Relaxed structures: P-4m2 Ga2AsP(112) [zincblende (110)] on F-43m AlSb(110)

2 cells of Ga2AsP(112) on 3 of AlSb(110), with [11-1] along [1-1-2]; the film is strained by −3.5% and −3.8% in the plane and +2.3% along its normal. The learned potential PET-MAD placed the film on the substrate, for up to three pairs of terminations. DFT then relaxed up to 6 Å on each side of the interface, with the rest of the substrate held and the rest of the film rigid, and the same atoms of each slab alone.

The interface (33 Al, 24 As, 48 Ga, 24 P and 33 Sb atoms), relaxed in r2SCAN+rVV10:
162
Lattice="4.3594 6.1652 0 -8.7189 6.1652 0 0 0 60.48" pbc="T T F"
Sb -2.184 1.735 6.938
Sb -6.543 7.9 6.938
Sb -2.184 7.9 6.938
Al -0.007 0.486 7.748
Al -4.366 6.652 7.748
Al -0.007 6.652 7.748
Al -2.177 3.056 9.266
Al -6.537 9.221 9.266
Al -2.177 9.221 9.266
Sb -4.357 4.606 9.404
Sb 0.002 4.606 9.404
Sb -4.357 10.772 9.404
Sb -2.178 1.57 11.519
Sb -6.538 7.736 11.519
Sb -2.178 7.736 11.519
Al -0.001 0.02 11.564
Al -4.36 6.186 11.564
Al -0.001 6.186 11.564
Al -2.18 3.083 13.721
Al 2.18 3.083 13.721
Sb -4.359 4.624 13.721
Sb 0 4.624 13.721
Al -2.18 9.248 13.721
Sb -4.359 10.789 13.721
Al 0 0 15.901
Sb -2.18 1.541 15.901
Al -4.359 6.165 15.901
Al 0 6.165 15.901
Sb -6.539 7.707 15.901
Sb -2.18 7.707 15.901
Al -2.18 3.083 18.08
Al 2.18 3.083 18.08
Sb -4.359 4.624 18.08
Sb 0 4.624 18.08
Al -2.18 9.248 18.08
Sb -4.359 10.789 18.08
Al 0 0 20.26
Sb -2.18 1.541 20.26
Al -4.359 6.165 20.26
Al 0 6.165 20.26
Sb -6.539 7.707 20.26
Sb -2.18 7.707 20.26
Al -2.18 3.083 22.44
Al 2.18 3.083 22.44
Sb -4.359 4.624 22.44
Sb 0 4.624 22.44
Al -2.18 9.248 22.44
Sb -4.359 10.789 22.44
Sb -6.553 7.63 24.543
Al 0.018 6.215 24.578
Sb -2.177 7.689 24.574
Al -4.381 12.291 24.635
Sb -2.17 1.591 24.666
Al -4.363 6.133 24.66
Al 2.122 3.027 26.653
Al -2.261 3.335 26.725
Sb 0.049 4.629 26.703
Al -2.031 9.214 26.73
Sb -4.332 10.582 26.692
Sb -4.433 4.837 27
Sb -2.158 1.538 28.666
Sb -1.933 7.47 28.772
Sb -6.852 7.755 28.841
Al -4.453 12.096 28.826
Al 0.213 5.971 28.984
Al -4.52 6.644 29.277
As -5.771 4.959 30.935
Ga 3.199 5.546 31.042
Ga 0.908 2.65 31.067
P 0.877 4.975 31.064
Ga -1.66 8.717 31.08
As -1.37 1.844 31.162
P -3.865 7.991 31.342
Ga -3.751 5.768 31.89
Ga -6.739 5.696 33.145
Ga -0.168 5.665 33.072
As -0.408 8.03 33.078
Ga -2.5 2.551 33.19
P -6.991 8.01 33.173
As -4.638 11.081 33.198
Ga -4.817 8.722 33.307
P -2.338 4.844 33.364
P -1.458 1.81 35.189
Ga 0.728 2.553 35.168
P -5.754 4.921 35.168
As 0.796 4.931 35.178
Ga -3.56 5.645 35.219
Ga 3.053 5.673 35.242
As -3.591 8.009 35.236
Ga -1.333 8.761 35.211
Ga -2.474 2.552 37.168
As -2.502 4.919 37.208
Ga -6.833 5.635 37.168
As -6.861 8.002 37.208
P -0.309 7.988 37.212
P -4.669 11.07 37.212
Ga -0.255 5.674 37.252
Ga -4.615 8.756 37.252
As -1.406 1.845 39.214
As -5.766 4.927 39.214
P 0.786 4.913 39.218
Ga 2.981 5.643 39.174
P -3.573 7.996 39.218
Ga -1.378 8.725 39.174
Ga 0.84 2.599 39.258
Ga -3.519 5.682 39.258
P -2.478 4.921 41.224
Ga -0.283 5.651 41.18
P -6.837 8.003 41.224
As -0.311 8.018 41.22
Ga -4.642 8.733 41.18
As -4.67 11.1 41.22
Ga -2.424 2.607 41.264
Ga -6.784 5.689 41.264
P -1.382 1.846 43.23
Ga 0.813 2.576 43.186
P -5.742 4.929 43.23
As 0.785 4.943 43.226
Ga -3.547 5.659 43.186
As -3.575 8.026 43.226
Ga 3.031 5.697 43.269
Ga -1.329 8.78 43.269
Ga -2.451 2.584 45.191
As -2.479 4.951 45.232
Ga -6.811 5.667 45.191
As -6.839 8.034 45.232
P -0.287 8.019 45.236
P -4.646 11.102 45.236
Ga -0.233 5.705 45.275
Ga -4.593 8.788 45.275
As -1.384 1.876 47.238
P 0.808 4.944 47.241
As -5.743 4.959 47.238
Ga 3.004 5.674 47.197
P -3.551 8.027 47.241
Ga -1.356 8.757 47.197
Ga 0.862 2.631 47.281
Ga -3.497 5.713 47.281
Ga -2.438 2.648 49.247
Ga -6.797 5.731 49.247
Ga -0.268 5.676 49.187
Ga -4.628 8.758 49.187
P -2.476 4.965 49.269
P -6.835 8.047 49.269
As -0.326 8.052 49.261
As -4.686 11.134 49.261
P -1.372 1.881 51.195
As 0.79 4.946 51.23
P -5.731 4.963 51.195
As -3.57 8.028 51.23
Ga 0.846 2.561 51.315
Ga -3.514 5.644 51.315
Ga 3.034 5.735 51.361
Ga -1.326 8.818 51.361
Ga -2.728 2.818 52.822
Ga -7.087 5.901 52.822
Ga -0.607 5.977 52.86
Ga -4.967 9.06 52.86
P -0.414 8.177 53.45
P -4.774 11.259 53.45
As -2.672 5.063 53.572
As -7.031 8.146 53.572

The strained slab of P-4m2 Ga2AsP(112) [zincblende (110)] alone (24 As, 48 Ga and 24 P atoms), relaxed in r2SCAN+rVV10:
96
Lattice="4.3594 6.1652 0 -8.7189 6.1652 0 0 0 35.84" pbc="T T F"
As -1.58 2 6.559
As -5.939 5.082 6.559
P 0.599 4.982 6.679
P -3.76 8.064 6.679
Ga 0.526 2.784 7.319
Ga -3.834 5.866 7.319
Ga 2.601 5.912 7.275
Ga -1.757 8.995 7.275
Ga -2.402 2.579 8.824
Ga -0.311 5.632 8.765
Ga -6.761 5.661 8.824
Ga -4.67 8.715 8.765
P -2.505 4.899 8.943
P -6.865 7.982 8.943
As -0.32 8.016 8.906
As -4.68 11.098 8.906
P -1.426 1.836 10.872
Ga 0.771 2.571 10.893
P -5.786 4.919 10.872
As 0.742 4.949 10.867
Ga -3.588 5.654 10.893
As -3.617 8.031 10.867
Ga 3.005 5.683 10.961
Ga -1.354 8.766 10.961
Ga -2.477 2.556 12.863
As -2.506 4.923 12.904
Ga -6.837 5.639 12.863
Ga -0.259 5.678 12.947
As -6.865 8.006 12.904
P -0.313 7.992 12.908
Ga -4.619 8.76 12.947
P -4.673 11.074 12.908
As -1.41 1.849 14.91
As -5.77 4.931 14.91
P 0.782 4.917 14.914
Ga 2.977 5.647 14.869
P -3.577 8 14.914
Ga -1.382 8.729 14.869
Ga 0.836 2.603 14.953
Ga -3.523 5.686 14.953
P -2.482 4.925 16.919
Ga -0.287 5.655 16.875
P -6.841 8.007 16.919
As -0.315 8.022 16.916
Ga -4.646 8.737 16.875
As -4.674 11.104 16.916
Ga -2.428 2.611 16.959
Ga -6.788 5.694 16.959
P -1.386 1.85 18.925
Ga 0.809 2.58 18.881
P -5.746 4.933 18.925
As 0.781 4.947 18.922
Ga -3.551 5.663 18.881
As -3.579 8.03 18.922
Ga 3.027 5.701 18.965
Ga -1.333 8.784 18.965
Ga -2.455 2.588 20.887
As -2.483 4.955 20.927
Ga -6.815 5.67 20.887
As -6.843 8.037 20.927
P -0.291 8.023 20.931
P -4.65 11.106 20.931
Ga -0.237 5.709 20.971
Ga -4.597 8.792 20.971
As -1.388 1.88 22.933
P 0.805 4.949 22.937
As -5.747 4.963 22.933
Ga 3 5.678 22.893
P -3.555 8.031 22.937
Ga -1.36 8.761 22.893
Ga 0.858 2.635 22.977
Ga -3.501 5.717 22.977
Ga -2.442 2.652 24.942
Ga -6.801 5.735 24.942
Ga -0.272 5.68 24.883
Ga -4.631 8.762 24.883
P -2.48 4.969 24.964
P -6.839 8.051 24.964
As -0.33 8.056 24.957
As -4.69 11.138 24.957
P -1.376 1.885 26.891
As 0.786 4.95 26.925
P -5.735 4.967 26.891
As -3.574 8.032 26.925
Ga 0.842 2.565 27.011
Ga -3.518 5.647 27.011
Ga 3.03 5.739 27.057
Ga -1.33 8.822 27.057
Ga -2.731 2.822 28.517
Ga -7.091 5.905 28.517
Ga -0.611 5.981 28.556
Ga -4.971 9.064 28.556
P -0.418 8.181 29.146
P -4.778 11.263 29.146
As -2.676 5.067 29.267
As -7.035 8.15 29.267
